Relaxed structures from a DFT study of these cases:
- the reaction [C2H3O2]* + RuCp2 → C5H5* + [C2H3O2]Ru(C5H5) (RuCp2 = bis(cyclopentadienyl)ruthenium) at a full inhibitor layer of acetic acid (bound by AcOH + OH* → C2H3O2* + H2O; 0.7 per nm²) on methylated amorphous SiO2 (a model of SiOCH), with 2.8 Si-CH3 and 1.4 OH per nm²
- the reaction O-H* + RuCp2 → O-Ru(C5H5)* + CpH (RuCp2 = bis(cyclopentadienyl)ruthenium) at a full inhibitor layer of acetic acid (bound by AcOH + OH* → C2H3O2* + H2O; 0.7 per nm²) on methylated amorphous SiO2 (a model of SiOCH), with 2.8 Si-CH3 and 1.4 OH per nm²
- bis(cyclopentadienyl)ruthenium adsorbed on a full inhibitor layer of acetic acid (bound by AcOH + OH* → C2H3O2* + H2O; 0.7 per nm²) on methylated amorphous SiO2 (a model of SiOCH), with 2.8 Si-CH3 and 1.4 OH per nm²

They can include metastable forms and reference structures, such as a clean host or a free molecule. Learned potentials proposed many of the starting structures, and made any amorphous part.

A slab (C16H32O57RuSi29), relaxed in r2SCAN+rVV10 with the first 34 atoms held:
135
Lattice="12.0481 0 0 -0.1842 12.0409 0 0 0 27.5" pbc="T T F"
H 6.495 8.504 6
H 1.397 2.37 6.221
H 5.891 4.253 6.189
H 11.44 11.547 6.235
O 0.269 11.591 6.618
O 0.771 2.226 6.933
O 8.161 3.645 7.092
H 10.633 4.226 7.212
Si 6.606 3.958 7.436
Si 6.571 8.685 7.449
Si 0.771 0.764 7.654
O 7.192 10.182 7.743
H 2.94 4.14 7.884
Si 9.444 3.98 8.027
O 5.941 2.668 8.148
O 7.549 7.546 8.092
O 5.076 8.57 8.086
O 2.237 0.405 8.21
O 6.488 5.182 8.481
O 9.145 0.083 8.704
O 11.695 0.874 8.784
O 9.067 5.368 8.81
O 3.884 10.753 8.875
O 9.703 2.679 8.951
Si 7.654 6.183 8.968
Si 7.948 10.878 9
Si 3.326 0.06 9.347
Si 10.2 1.178 9.301
Si 4.285 9.267 9.312
O 8.806 9.659 9.647
O 2.968 8.441 9.835
O 6.863 11.426 10.101
O 5.329 9.28 10.562
O 2.308 11.819 10.685
Si 3.013 4.297 9.331
O 3.007 5.892 9.466
O 4.475 1.163 9.66
Si 5.365 2.514 9.668
O 4.383 3.746 9.99
O 1.801 3.596 10.151
O 7.309 6.458 10.518
Si 2.851 7.023 10.578
O 6.54 2.629 10.803
O 10.327 1.091 10.905
Si 9.198 9.482 11.216
O 1.411 6.792 11.293
O 10.669 10.036 11.498
O 11.73 3.265 11.551
O 4.14 7.027 11.576
Si 1.304 3.311 11.669
O 9.022 7.966 11.717
Si 7.088 11.467 11.715
Si 10.472 2.335 11.927
O 9.042 3.153 11.881
Si 4.975 8.394 11.917
Si 7.576 2.41 12.032
Si 7.681 7.086 11.952
Si 2.003 0.289 12.136
O 7.936 0.846 12.055
O 8.165 10.346 12.1
O 1.963 1.924 12.215
O 0.313 11.818 12.31
O 6.414 7.957 12.516
O 1.696 4.571 12.644
O 5.86 11.278 12.748
Si 1.164 6.116 12.753
Si 11.441 10.604 12.798
O 3.995 9.231 12.884
O 8.017 5.96 13.035
O 2.767 11.6 13.219
O 0.256 9.338 13.3
O 10.769 1.812 13.42
O 11.704 6.115 13.359
O 7.056 2.756 13.529
H 9.208 3.883 13.713
O 1.933 7.162 13.748
Si 3.35 10.279 13.948
O 10.41 11.238 13.909
Si 1.135 8.471 14.352
Si 5.948 11.255 14.413
Si 10.281 0.694 14.473
O 9.174 4.255 14.605
Si 8.51 5.752 14.576
H 7.032 9.117 14.699
O 8.742 0.994 14.804
H 8.257 10.375 14.763
O 6.2 0.735 14.94
Si 7.354 1.869 14.902
Si 11.314 6.462 14.939
O 2.264 9.494 14.867
O 9.723 6.78 14.972
O 4.517 10.718 14.953
C 7.243 10.125 15.062
O 1.059 0.365 15.28
H 6.219 5.505 15.429
O 0.071 7.833 15.394
C 7.118 6.044 15.73
H 6.88 7.109 15.723
H 11.334 4.17 15.814
O 11.039 0.954 15.922
H 0.881 4.935 15.956
H 4.603 8.249 16.019
C 0.327 0.834 16.116
C 11.852 5.098 16.055
H 7.185 10.115 16.153
C 7.245 2.774 16.491
H 6.349 3.393 16.54
H 2.463 6.684 16.49
H 8.117 3.39 16.691
H 7.355 5.776 16.76
C 4.37 7.758 16.951
H 2.873 11.125 16.96
H 11.651 5.356 17.098
C 3.231 6.935 17.204
H 7.164 2.016 17.274
H 0.657 9.643 17.368
C 0.74 1.353 17.454
H 1.818 1.288 17.565
H 0.4 2.384 17.56
C 2.572 10.683 17.896
C 1.398 9.896 18.111
H 0.254 0.766 18.235
C 5.134 7.835 18.157
H 6.058 8.378 18.289
Ru 3.163 8.684 18.497
C 3.287 6.506 18.567
H 2.571 5.869 19.062
C 3.282 10.761 19.133
C 4.465 7.061 19.156
H 4.212 11.284 19.297
C 1.387 9.484 19.481
H 0.63 8.88 19.955
C 2.553 10.017 20.113
H 4.794 6.918 20.173
H 2.831 9.887 21.147

A slab (C16H32O57RuSi29), relaxed in r2SCAN+rVV10 with the first 34 atoms held:
135
Lattice="12.0481 0 0 -0.1842 12.0409 0 0 0 27.5" pbc="T T F"
H 6.495 8.504 6
H 1.397 2.37 6.221
H 5.891 4.253 6.189
H 11.44 11.547 6.235
O 0.269 11.591 6.618
O 0.771 2.226 6.933
O 8.161 3.645 7.092
H 10.633 4.226 7.212
Si 6.606 3.958 7.436
Si 6.571 8.685 7.449
Si 0.771 0.764 7.654
O 7.192 10.182 7.743
H 2.94 4.14 7.884
Si 9.444 3.98 8.027
O 5.941 2.668 8.148
O 7.549 7.546 8.092
O 5.076 8.57 8.086
O 2.237 0.405 8.21
O 6.488 5.182 8.481
O 9.145 0.083 8.704
O 11.695 0.874 8.784
O 9.067 5.368 8.81
O 3.884 10.753 8.875
O 9.703 2.679 8.951
Si 7.654 6.183 8.968
Si 7.948 10.878 9
Si 3.326 0.06 9.347
Si 10.2 1.178 9.301
Si 4.285 9.267 9.312
O 8.806 9.659 9.647
O 2.968 8.441 9.835
O 6.863 11.426 10.101
O 5.329 9.28 10.562
O 2.308 11.819 10.685
Si 3.013 4.297 9.331
O 3.009 5.892 9.466
O 4.475 1.163 9.66
Si 5.365 2.514 9.668
O 4.382 3.744 9.99
O 1.8 3.598 10.151
O 7.309 6.458 10.518
Si 2.852 7.023 10.578
O 6.54 2.629 10.803
O 10.327 1.091 10.905
Si 9.197 9.482 11.216
O 1.411 6.79 11.291
O 10.667 10.037 11.498
O 11.73 3.265 11.553
O 4.14 7.028 11.577
Si 1.305 3.311 11.669
O 9.022 7.966 11.718
Si 7.087 11.467 11.715
Si 10.472 2.335 11.927
O 9.042 3.154 11.879
Si 4.975 8.395 11.917
Si 7.577 2.411 12.032
Si 7.68 7.086 11.953
Si 2.004 0.289 12.135
O 7.936 0.846 12.056
O 8.164 10.346 12.1
O 1.965 1.924 12.213
O 0.313 11.818 12.308
O 6.415 7.958 12.516
O 1.698 4.57 12.645
O 5.86 11.278 12.749
Si 1.165 6.114 12.751
Si 11.441 10.605 12.797
O 3.996 9.232 12.885
O 8.013 5.96 13.037
O 2.767 11.602 13.219
O 0.255 9.337 13.296
O 10.765 1.813 13.421
O 11.706 6.11 13.359
O 7.06 2.758 13.53
H 9.206 3.883 13.715
O 1.935 7.162 13.743
Si 3.352 10.281 13.948
O 10.411 11.238 13.91
Si 1.137 8.472 14.346
Si 5.946 11.258 14.415
Si 10.281 0.694 14.474
O 9.178 4.26 14.605
Si 8.511 5.755 14.576
H 8.252 10.358 14.73
O 8.742 0.995 14.809
H 7.009 9.116 14.751
O 6.198 0.74 14.938
Si 7.353 1.871 14.903
Si 11.313 6.463 14.937
O 2.262 9.496 14.863
O 9.724 6.785 14.968
O 4.516 10.72 14.955
C 7.244 10.134 15.069
O 1.058 0.39 15.247
H 6.215 5.529 15.44
O 0.074 7.833 15.39
C 7.127 6.047 15.741
H 11.332 4.176 15.831
H 6.908 7.116 15.756
O 11.042 0.953 15.923
H 0.876 4.947 15.981
H 4.639 8.26 16.029
C 0.333 0.84 16.1
C 11.846 5.108 16.066
H 7.219 10.166 16.162
H 2.556 6.582 16.322
C 7.241 2.777 16.492
H 6.344 3.394 16.54
H 8.112 3.395 16.691
H 7.369 5.757 16.764
C 4.387 7.715 16.926
H 11.634 5.38 17.103
C 3.274 6.834 17.086
H 2.782 11.031 17.051
H 0.594 9.45 17.241
H 7.161 2.02 17.276
C 0.765 1.328 17.443
H 1.849 1.324 17.505
H 0.365 2.327 17.618
C 2.437 10.526 17.941
C 1.283 9.686 18.038
H 0.356 0.669 18.211
C 5.091 7.768 18.168
C 3.286 6.345 18.43
H 5.979 8.349 18.368
Ru 3.068 8.515 18.457
H 2.573 5.659 18.863
C 4.409 6.923 19.1
C 3.069 10.552 19.224
C 1.208 9.189 19.377
H 3.966 11.097 19.474
H 0.451 8.523 19.764
H 4.693 6.752 20.127
C 2.313 9.723 20.111
H 2.535 9.537 21.15

A slab (C16H32O57RuSi29), relaxed in r2SCAN+rVV10 with the first 34 atoms held:
135
Lattice="12.0481 0 0 -0.1842 12.0409 0 0 0 27.5" pbc="T T F"
H 6.495 8.504 6
H 1.397 2.37 6.221
H 5.891 4.253 6.189
H 11.44 11.547 6.235
O 0.269 11.591 6.618
O 0.771 2.226 6.933
O 8.161 3.645 7.092
H 10.633 4.226 7.212
Si 6.606 3.958 7.436
Si 6.571 8.685 7.449
Si 0.771 0.764 7.654
O 7.192 10.182 7.743
H 2.94 4.14 7.884
Si 9.444 3.98 8.027
O 5.941 2.668 8.148
O 7.549 7.546 8.092
O 5.076 8.57 8.086
O 2.237 0.405 8.21
O 6.488 5.182 8.481
O 9.145 0.083 8.704
O 11.695 0.874 8.784
O 9.067 5.368 8.81
O 3.884 10.753 8.875
O 9.703 2.679 8.951
Si 7.654 6.183 8.968
Si 7.948 10.878 9
Si 3.326 0.06 9.347
Si 10.2 1.178 9.301
Si 4.285 9.267 9.312
O 8.806 9.659 9.647
O 2.968 8.441 9.835
O 6.863 11.426 10.101
O 5.329 9.28 10.562
O 2.308 11.819 10.685
Si 3.012 4.296 9.332
O 3 5.891 9.468
O 4.474 1.164 9.66
Si 5.364 2.515 9.666
O 4.384 3.747 9.99
O 1.802 3.59 10.153
O 7.307 6.457 10.518
Si 2.847 7.023 10.579
O 6.544 2.63 10.796
O 10.322 1.089 10.907
Si 9.202 9.482 11.216
O 1.406 6.796 11.294
O 10.677 10.023 11.502
O 11.733 3.257 11.556
O 4.138 7.026 11.575
Si 1.308 3.307 11.673
O 9.019 7.966 11.718
Si 7.088 11.465 11.712
Si 10.47 2.334 11.931
O 9.043 3.154 11.877
Si 4.968 8.396 11.917
Si 7.576 2.414 12.026
Si 7.676 7.088 11.951
Si 2.002 0.285 12.139
O 7.926 0.847 12.066
O 8.174 10.353 12.098
O 1.971 1.921 12.22
O 0.306 11.825 12.303
O 6.409 7.959 12.515
O 1.695 4.573 12.643
O 5.852 11.257 12.728
Si 1.16 6.118 12.754
Si 11.441 10.609 12.801
O 3.981 9.226 12.883
O 8.008 5.963 13.038
O 2.753 11.585 13.227
O 0.269 9.358 13.319
O 10.756 1.82 13.431
O 11.698 6.114 13.359
O 7.053 2.775 13.519
O 1.927 7.165 13.747
H 9.191 3.884 13.756
O 10.393 11.244 13.897
Si 3.347 10.268 13.96
Si 1.136 8.471 14.364
Si 5.951 11.244 14.392
Si 10.269 0.696 14.478
O 9.135 4.266 14.642
Si 8.495 5.772 14.582
H 7.063 9.126 14.635
O 8.733 1.014 14.822
H 8.272 10.395 14.764
O 6.192 0.736 14.885
Si 7.337 1.88 14.889
Si 11.308 6.463 14.94
O 2.277 9.476 14.898
O 4.527 10.707 14.949
O 9.717 6.791 14.968
C 7.255 10.124 15.034
O 1.025 0.316 15.265
H 6.199 5.559 15.42
O 0.068 7.831 15.399
C 7.098 6.091 15.733
H 6.874 7.16 15.73
H 11.389 4.148 15.757
O 11.017 0.906 15.939
H 0.879 4.999 16.024
C 0.293 0.69 16.147
C 11.838 5.095 16.054
H 7.166 10.084 16.121
H 6.319 3.476 16.44
C 7.163 2.786 16.473
H 4.667 0.822 16.669
H 8.06 3.338 16.744
H 7.338 5.805 16.758
H 11.553 5.309 17.087
H 6.945 2.041 17.244
H 8.024 11.897 17.434
H 3.739 10.418 17.469
C 0.692 0.982 17.554
C 4.406 0.547 17.678
H 1.749 0.779 17.697
H 0.471 2.029 17.775
C 3.826 11.284 18.107
H 0.09 0.38 18.236
H 7.186 9.5 18.376
C 7.701 11.684 18.443
C 4.379 1.413 18.815
H 4.621 2.465 18.818
C 7.263 10.417 18.941
Ru 5.645 11.863 19.177
C 7.853 0.575 19.526
H 8.135 1.616 19.474
C 3.552 11.344 19.508
C 3.963 0.644 19.947
H 3.226 10.522 20.127
C 6.964 10.567 20.33
C 7.214 11.926 20.691
H 3.839 1.012 20.954
H 6.613 9.789 20.99
H 7.27 0.315 21.673

A slab (C6H22O57Si29), relaxed in r2SCAN+rVV10 with the first 34 atoms held:
114
Lattice="12.0481 0 0 -0.1842 12.0409 0 0 0 25" pbc="T T F"
H 6.495 8.504 6
H 1.397 2.37 6.221
H 5.891 4.253 6.189
H 11.44 11.547 6.235
O 0.269 11.591 6.618
O 0.771 2.226 6.933
O 8.161 3.645 7.092
H 10.633 4.226 7.212
Si 6.606 3.958 7.436
Si 6.571 8.685 7.449
Si 0.771 0.764 7.654
O 7.192 10.182 7.744
H 2.94 4.14 7.884
Si 9.444 3.98 8.027
O 5.941 2.668 8.148
O 7.549 7.546 8.092
O 5.076 8.57 8.086
O 2.237 0.405 8.21
O 6.488 5.182 8.481
O 9.145 0.083 8.704
O 11.695 0.874 8.784
O 9.067 5.368 8.81
O 3.884 10.753 8.875
O 9.703 2.679 8.951
Si 7.654 6.183 8.968
Si 7.948 10.878 9.001
Si 3.326 0.06 9.347
Si 10.2 1.178 9.301
Si 4.285 9.267 9.312
O 8.806 9.659 9.647
O 2.968 8.441 9.835
O 6.863 11.426 10.101
O 5.329 9.28 10.562
O 2.308 11.819 10.685
Si 3.013 4.296 9.331
O 3.004 5.891 9.469
O 4.475 1.164 9.66
Si 5.365 2.515 9.667
O 4.384 3.747 9.989
O 1.804 3.591 10.153
O 7.305 6.458 10.517
Si 2.848 7.023 10.579
O 6.54 2.631 10.803
O 10.323 1.09 10.905
Si 9.199 9.479 11.215
O 1.407 6.794 11.293
O 11.731 3.261 11.55
O 10.675 10.019 11.497
O 4.138 7.028 11.577
Si 1.306 3.307 11.671
O 9.015 7.965 11.718
Si 7.088 11.466 11.714
Si 10.472 2.335 11.926
O 9.043 3.154 11.88
Si 4.969 8.398 11.919
Si 7.576 2.412 12.031
Si 7.673 7.088 11.951
Si 2.002 0.284 12.137
O 7.932 0.847 12.059
O 8.172 10.351 12.098
O 1.966 1.921 12.22
O 0.307 11.821 12.291
O 6.41 7.96 12.516
O 1.691 4.571 12.644
O 5.859 11.272 12.743
Si 1.159 6.117 12.753
Si 11.447 10.603 12.789
O 3.988 9.231 12.887
O 8.004 5.96 13.035
O 2.756 11.585 13.223
O 0.277 9.352 13.301
O 10.766 1.816 13.422
O 11.696 6.117 13.355
O 7.06 2.762 13.53
H 9.208 3.887 13.725
O 1.928 7.161 13.748
O 10.405 11.236 13.894
Si 3.349 10.272 13.963
Si 1.138 8.472 14.357
Si 5.948 11.252 14.409
Si 10.28 0.688 14.464
O 9.168 4.266 14.614
Si 8.502 5.761 14.573
H 7.027 9.12 14.72
H 8.262 10.37 14.709
O 8.746 0.998 14.809
O 6.2 0.736 14.928
Si 7.354 1.867 14.897
Si 11.303 6.471 14.934
O 2.273 9.48 14.893
O 9.712 6.793 14.964
C 7.258 10.135 15.05
O 4.523 10.715 14.956
O 1.039 0.341 15.197
H 6.227 5.461 15.425
O 0.061 7.841 15.389
C 7.102 6.036 15.73
H 6.829 7.094 15.717
H 11.406 4.157 15.754
O 11.044 0.913 15.921
H 0.879 5.031 16.045
C 0.325 0.726 16.089
C 11.837 5.111 16.057
H 7.238 10.152 16.142
C 7.242 2.763 16.493
H 6.327 3.353 16.559
H 8.098 3.403 16.683
H 7.355 5.773 16.757
H 11.533 5.323 17.084
H 7.195 1.998 17.272
C 0.773 1.064 17.473
H 1.827 0.831 17.588
H 0.603 2.128 17.65
H 0.175 0.518 18.202

A slab (C16H32O57RuSi29), relaxed in r2SCAN+rVV10 with the first 34 atoms held:
135
Lattice="12.0481 0 0 -0.1842 12.0409 0 0 0 27.5" pbc="T T F"
H 6.495 8.504 6
H 1.397 2.37 6.221
H 5.891 4.253 6.189
H 11.44 11.547 6.235
O 0.269 11.591 6.618
O 0.771 2.226 6.933
O 8.161 3.645 7.092
H 10.633 4.226 7.212
Si 6.606 3.958 7.436
Si 6.571 8.685 7.449
Si 0.771 0.764 7.654
O 7.192 10.182 7.743
H 2.94 4.14 7.884
Si 9.444 3.98 8.027
O 5.941 2.668 8.148
O 7.549 7.546 8.092
O 5.076 8.57 8.086
O 2.237 0.405 8.21
O 6.488 5.182 8.481
O 9.145 0.083 8.704
O 11.695 0.874 8.784
O 9.067 5.368 8.81
O 3.884 10.753 8.875
O 9.703 2.679 8.951
Si 7.654 6.183 8.968
Si 7.948 10.878 9
Si 3.326 0.06 9.347
Si 10.2 1.178 9.301
Si 4.285 9.267 9.312
O 8.806 9.659 9.647
O 2.968 8.441 9.835
O 6.863 11.426 10.101
O 5.329 9.28 10.562
O 2.308 11.819 10.685
Si 3.023 4.283 9.318
O 3.063 5.881 9.429
O 4.478 1.157 9.661
Si 5.365 2.511 9.661
O 4.378 3.733 9.998
O 1.803 3.559 10.107
O 7.325 6.385 10.547
Si 2.871 7.007 10.535
O 6.544 2.652 10.772
O 10.349 1.104 10.906
O 1.406 6.749 11.18
Si 9.175 9.468 11.214
O 10.655 9.986 11.518
Si 1.33 3.282 11.634
O 11.758 3.276 11.559
O 4.127 7.028 11.575
O 9.058 3.198 11.74
O 8.998 7.945 11.666
Si 7.09 11.495 11.729
Si 10.462 2.383 11.902
Si 4.978 8.389 11.913
O 7.921 0.89 12.032
Si 7.615 2.474 11.97
Si 7.695 7.032 11.984
Si 1.957 0.256 12.124
O 8.156 10.355 12.102
O 1.946 1.889 12.207
O 0.273 11.772 12.295
O 6.407 7.922 12.507
O 1.811 4.546 12.563
Si 1.206 6.066 12.633
Si 11.388 10.585 12.821
O 5.897 11.308 12.82
O 4.023 9.243 12.901
O 8.08 6.031 13.184
O 11.75 5.975 13.218
O 2.675 11.536 13.218
O 10.694 1.865 13.416
O 0.141 9.319 13.431
O 7.125 2.89 13.459
O 1.926 7.152 13.619
O 10.339 11.264 13.883
Si 3.289 10.242 13.957
H 9.934 8.333 14.112
H 8.276 8.889 14.175
H 5.452 5.475 14.251
Si 1.077 8.359 14.345
Si 10.182 0.717 14.418
Si 5.825 11.44 14.478
O 8.629 0.98 14.719
Si 8.538 6.464 14.736
H 5.028 8.086 14.731
C 9.001 8.254 14.672
Si 7.321 1.98 14.814
O 6.038 0.978 14.86
Si 11.541 6.027 14.862
O 2.226 9.388 14.864
O 4.402 10.817 14.96
O 9.985 5.751 15.12
C 4.87 5.879 15.066
O 0.935 0.458 15.211
C 4.691 7.268 15.339
O 0.076 7.529 15.338
H 8.07 10.645 15.279
H 0.133 3.73 15.358
H 1.536 4.798 15.529
C 7.024 10.532 15.532
H 6.775 9.472 15.581
C 0.465 4.71 15.712
H 9.191 8.651 15.67
O 7.505 5.942 15.803
O 10.904 0.939 15.905
C 0.183 0.782 16.096
C 4.286 5.113 16.102
H 4.251 4.036 16.158
H 8.353 3.596 16.321
C 7.475 2.95 16.35
H 6.623 3.604 16.531
H 6.865 10.95 16.533
C 3.97 7.368 16.563
H 0.298 4.76 16.791
C 3.741 6.04 17.049
Ru 5.882 6.431 16.981
H 3.646 8.287 17.025
H 7.574 2.246 17.182
C 0.585 1.063 17.509
H 1.657 0.936 17.62
H 8.88 6.319 17.58
H 7.648 8.706 17.633
H 0.291 2.08 17.772
H 3.207 5.779 17.95
C 7.31 7.765 18.043
H 0.049 0.39 18.18
C 8.221 6.608 18.397
C 7.137 5.586 18.651
C 6.089 7.623 18.748
H 7.316 4.527 18.774
H 5.361 8.395 18.946
C 5.981 6.243 19.127
H 8.837 6.81 19.29
H 5.148 5.794 19.648

A slab (C11H26O57RuSi29), relaxed in r2SCAN+rVV10 with the first 34 atoms held:
124
Lattice="12.0481 0 0 -0.1842 12.0409 0 0 0 27.5" pbc="T T F"
H 6.495 8.504 6
H 1.397 2.37 6.221
H 5.891 4.253 6.189
H 11.44 11.547 6.235
O 0.269 11.591 6.618
O 0.771 2.226 6.933
O 8.161 3.645 7.092
H 10.633 4.226 7.212
Si 6.606 3.958 7.436
Si 6.571 8.685 7.449
Si 0.771 0.764 7.654
O 7.192 10.182 7.743
H 2.94 4.14 7.884
Si 9.444 3.98 8.027
O 5.941 2.668 8.148
O 7.549 7.546 8.092
O 5.076 8.57 8.086
O 2.237 0.405 8.21
O 6.488 5.182 8.481
O 9.145 0.083 8.704
O 11.695 0.874 8.784
O 9.067 5.368 8.81
O 3.884 10.753 8.875
O 9.703 2.679 8.951
Si 7.654 6.183 8.968
Si 7.948 10.878 9
Si 3.326 0.06 9.347
Si 10.2 1.178 9.301
Si 4.285 9.267 9.312
O 8.806 9.659 9.647
O 2.968 8.441 9.835
O 6.863 11.426 10.101
O 5.329 9.28 10.562
O 2.308 11.819 10.685
Si 3.032 4.282 9.318
O 3.078 5.879 9.431
O 4.478 1.157 9.661
Si 5.368 2.509 9.661
O 4.388 3.735 10.003
O 1.817 3.548 10.104
O 7.317 6.382 10.538
Si 2.868 7.007 10.533
O 6.546 2.642 10.775
O 10.347 1.099 10.905
O 1.392 6.739 11.154
Si 9.172 9.474 11.216
O 11.767 3.263 11.538
O 10.645 10.002 11.536
Si 1.337 3.275 11.63
O 4.121 7.035 11.578
O 9.007 7.945 11.647
O 9.065 3.202 11.72
Si 7.086 11.5 11.731
Si 10.467 2.384 11.892
Si 4.993 8.384 11.923
O 7.936 0.889 12.04
Si 7.63 2.472 11.962
Si 7.709 7.028 11.965
Si 1.958 0.25 12.128
O 8.138 10.346 12.104
O 1.964 1.887 12.213
O 0.264 11.793 12.292
O 1.793 4.554 12.549
O 6.424 7.905 12.498
Si 1.176 6.07 12.613
Si 11.379 10.612 12.835
O 5.888 11.346 12.822
O 4.075 9.218 12.958
H 4.662 4.954 13.144
O 8.127 6.004 13.129
O 11.724 5.97 13.206
O 2.664 11.492 13.205
O 10.691 1.891 13.414
O 7.148 2.899 13.453
O 0.134 9.36 13.465
O 1.891 7.176 13.577
O 10.33 11.298 13.892
Si 3.303 10.227 13.979
H 9.94 8.344 14.14
C 4.388 4.928 14.19
H 8.268 8.87 14.151
Si 1.066 8.367 14.348
Si 10.195 0.753 14.434
Si 5.824 11.459 14.485
H 4.174 2.726 14.59
Si 8.543 6.449 14.681
C 8.987 8.24 14.661
O 8.647 1.032 14.761
Si 7.327 2.012 14.82
H 4.36 7.104 14.774
O 6.06 0.999 14.886
Si 11.527 6.021 14.855
O 2.245 9.36 14.877
C 4.128 3.741 14.956
O 4.389 10.873 14.969
O 9.968 5.743 15.122
C 4.252 6.068 15.053
O 0.959 0.539 15.158
H 8.07 10.637 15.227
O 0.064 7.522 15.325
H 0.085 3.722 15.355
H 1.508 4.765 15.486
H 6.771 9.471 15.534
C 7.03 10.529 15.504
C 0.441 4.698 15.694
Ru 5.79 4.848 15.725
O 7.425 5.955 15.687
H 9.127 8.615 15.675
O 10.939 0.977 15.907
C 0.227 0.839 16.068
H 8.268 3.791 16.293
C 3.852 4.133 16.293
C 7.506 3.013 16.36
C 3.946 5.565 16.367
H 6.901 10.923 16.517
H 6.549 3.41 16.805
H 0.302 4.762 16.776
H 7.816 2.311 17.142
H 3.649 3.469 17.12
H 3.809 6.163 17.257
C 0.659 1.11 17.472
H 1.729 0.95 17.565
H 0.405 2.139 17.732
H 0.113 0.46 18.157

A slab (C16H32O57RuSi29), relaxed in r2SCAN+rVV10 with the first 34 atoms held:
135
Lattice="12.0481 0 0 -0.1842 12.0409 0 0 0 27.5" pbc="T T F"
H 6.495 8.504 6
H 1.397 2.37 6.221
H 5.891 4.253 6.189
H 11.44 11.547 6.235
O 0.269 11.591 6.618
O 0.771 2.226 6.933
O 8.161 3.645 7.092
H 10.633 4.226 7.212
Si 6.606 3.958 7.436
Si 6.571 8.685 7.449
Si 0.771 0.764 7.654
O 7.192 10.182 7.743
H 2.94 4.14 7.884
Si 9.444 3.98 8.027
O 5.941 2.668 8.148
O 7.549 7.546 8.092
O 5.076 8.57 8.086
O 2.237 0.405 8.21
O 6.488 5.182 8.481
O 9.145 0.083 8.704
O 11.695 0.874 8.784
O 9.067 5.368 8.81
O 3.884 10.753 8.875
O 9.703 2.679 8.951
Si 7.654 6.183 8.968
Si 7.948 10.878 9
Si 3.326 0.06 9.347
Si 10.2 1.178 9.301
Si 4.285 9.267 9.312
O 8.806 9.659 9.647
O 2.968 8.441 9.835
O 6.863 11.426 10.101
O 5.329 9.28 10.562
O 2.308 11.819 10.685
Si 3.003 4.299 9.337
O 3.003 5.895 9.483
O 4.476 1.163 9.661
Si 5.366 2.516 9.672
O 4.37 3.739 9.99
O 1.783 3.622 10.171
O 7.288 6.463 10.513
Si 2.842 7.029 10.59
O 6.528 2.64 10.819
O 10.307 1.074 10.905
Si 9.199 9.469 11.208
O 1.406 6.799 11.317
O 10.695 9.965 11.438
O 11.712 3.221 11.58
O 4.122 7.044 11.6
Si 1.274 3.317 11.681
O 9.002 7.959 11.723
Si 7.101 11.472 11.711
O 9.047 3.154 11.858
Si 7.659 7.085 11.948
Si 4.965 8.41 11.921
Si 10.448 2.285 11.978
Si 7.588 2.426 12.037
Si 1.974 0.307 12.113
O 7.916 0.854 12.071
O 8.185 10.355 12.092
O 1.978 1.943 12.225
O 0.276 11.853 12.179
O 6.399 7.962 12.525
O 1.645 4.576 12.679
Si 11.458 10.611 12.702
O 5.863 11.261 12.734
Si 1.138 6.132 12.777
O 3.981 9.262 12.882
O 7.982 5.946 13.025
O 0.403 9.408 13.165
O 2.691 11.623 13.253
O 11.672 6.165 13.379
O 10.686 1.798 13.474
O 7.107 2.776 13.55
O 1.91 7.172 13.784
O 10.435 11.187 13.816
H 9.298 3.873 13.869
Si 3.346 10.309 13.947
Si 1.143 8.535 14.302
Si 5.969 11.261 14.393
Si 10.497 0.602 14.638
Si 8.481 5.803 14.566
O 9.19 4.339 14.708
H 7.028 9.099 14.682
H 8.251 10.361 14.659
O 0.384 0.757 14.755
H 2.491 2.483 14.775
O 6.289 0.73 14.928
O 8.864 1.043 14.857
Si 7.468 1.855 14.893
Si 11.249 6.613 14.922
O 9.652 6.896 14.926
O 2.277 9.521 14.899
O 4.512 10.783 14.94
C 7.256 10.11 15.021
O -0.012 8.014 15.312
H 6.198 5.511 15.397
H 2.84 0.968 15.575
C 0.786 1.589 15.612
C 2.254 1.882 15.657
C 7.067 6.092 15.707
H 6.792 7.148 15.673
H 11.322 4.413 16.062
H 0.836 5.247 16.08
H 7.255 10.12 16.114
C 11.802 5.382 16.172
H 9.7 11.049 16.221
O 11.995 2.22 16.338
H 6.352 3.463 16.367
C 10.332 11.933 16.439
H 2.528 2.439 16.547
C 7.214 2.802 16.46
H 8.078 3.396 16.749
H 7.307 5.841 16.741
H 0.368 10.971 16.676
H 11.603 5.775 17.173
C 11.565 11.436 17.158
H 6.983 2.085 17.251
H 9.038 1.276 17.508
C 9.891 0.622 17.598
H 1.356 3.842 17.961
Ru 11.889 1.377 18.321
C 11.286 11.292 18.53
C 10.29 0.019 18.809
C 1.062 3.18 18.76
H 2.759 1.723 18.867
C 1.782 2.036 19.197
H 11.862 10.721 19.244
H 11.127 4.042 19.335
C 11.869 3.269 19.453
H 9.818 0.121 19.775
C 0.964 1.382 20.168
C 11.809 2.147 20.333
H 1.22 0.483 20.708
H 11.005 1.923 21.017
